Relaxed structures from a DFT study of the aqueous cleavage of the Ge-O bond of GeH2(GeH3)-OH (a cluster model of germanium) by HF with H3O⁺; 3 further explicit waters, its parts already together

They can include metastable forms and fragments. Learned potentials proposed many of the starting structures.

The reactants' complex (1 F, 2 Ge, 16 H and 5 O atoms, charge +1, singlet), relaxed in B3LYP-D4 in a continuum of water:
24
pbc="F F F"
Ge 2.206 -2.691 -0.502
Ge 0.516 -1.532 -1.817
O -0.873 -1.107 -0.639
F 1.793 1.269 1.095
O 0.492 2.522 -0.925
O -1.72 1.312 -0.593
O -2.137 1.544 1.999
O 0.037 -0.207 1.787
H 2.775 -1.736 0.561
H 3.342 -3.166 -1.427
H 1.564 -3.907 0.189
H -0.15 -2.36 -2.931
H 0.921 -0.136 -2.317
H -1.527 -1.82 -0.551
H 0.883 2.256 -1.773
H 1.067 2.116 -0.236
H 1.039 0.617 1.408
H -1.462 0.323 -0.667
H -1.959 1.459 0.376
H -0.838 1.836 -0.759
H -1.983 2.426 2.376
H -2.997 1.257 2.349
H -0.273 -0.65 0.957
H -0.716 0.374 2.04

The products' complex (1 F, 2 Ge, 16 H and 5 O atoms, charge +1, singlet), relaxed in B3LYP-D4 in a continuum of water:
24
pbc="F F F"
Ge -2.408 0.513 -0.603
Ge -1.015 1.982 0.756
O 2.602 0.495 1.079
F 0.631 2.022 -0.087
O 0.649 -1.897 -1.594
O -0.754 -1.602 2.308
O 1.38 -1.753 0.836
O 0.938 0.638 -2.479
H -2.301 0.956 -2.07
H -1.949 -0.944 -0.448
H -3.857 0.665 -0.108
H -1.382 3.475 0.744
H -0.613 1.504 2.16
H 2.002 1.139 0.648
H 3.43 0.533 0.575
H 0.546 -1.688 1.418
H 0.719 -0.974 -1.96
H -0.297 -2.109 -1.624
H -0.8 -0.725 2.724
H -1.524 -1.63 1.717
H 1.07 -1.824 -0.153
H 1.895 -0.872 0.934
H 0.809 1.196 -1.687
H 0.229 0.901 -3.086

An intermediate (1 F, 2 Ge, 16 H and 5 O atoms, charge +1, singlet), relaxed in B3LYP-D4 in a continuum of water:
24
pbc="F F F"
Ge 0.258 1.582 -1.354
Ge 1.795 -0.225 -0.814
O 0.507 -1.586 -2.345
F 2.881 0.699 0.455
O 1.52 1.32 2.627
O -1.255 -1.514 1.489
O -0.906 0.859 2.209
O -1.969 -1.575 -1.153
H -1.154 1.25 -0.837
H 0.199 1.767 -2.882
H 0.741 2.888 -0.695
H 2.931 -0.559 -1.788
H 1.377 -1.349 0.136
H -0.42 -1.621 -2.006
H 1.666 2.256 2.836
H 2.073 1.131 1.826
H -1.049 -0.138 1.894
H 0.443 -1.192 -3.23
H -1.972 -1.917 2.003
H -1.541 -1.564 0.541
H 0.121 1.061 2.356
H -1.229 1.44 1.497
H -2.42 -0.741 -1.369
H -2.596 -2.274 -1.398
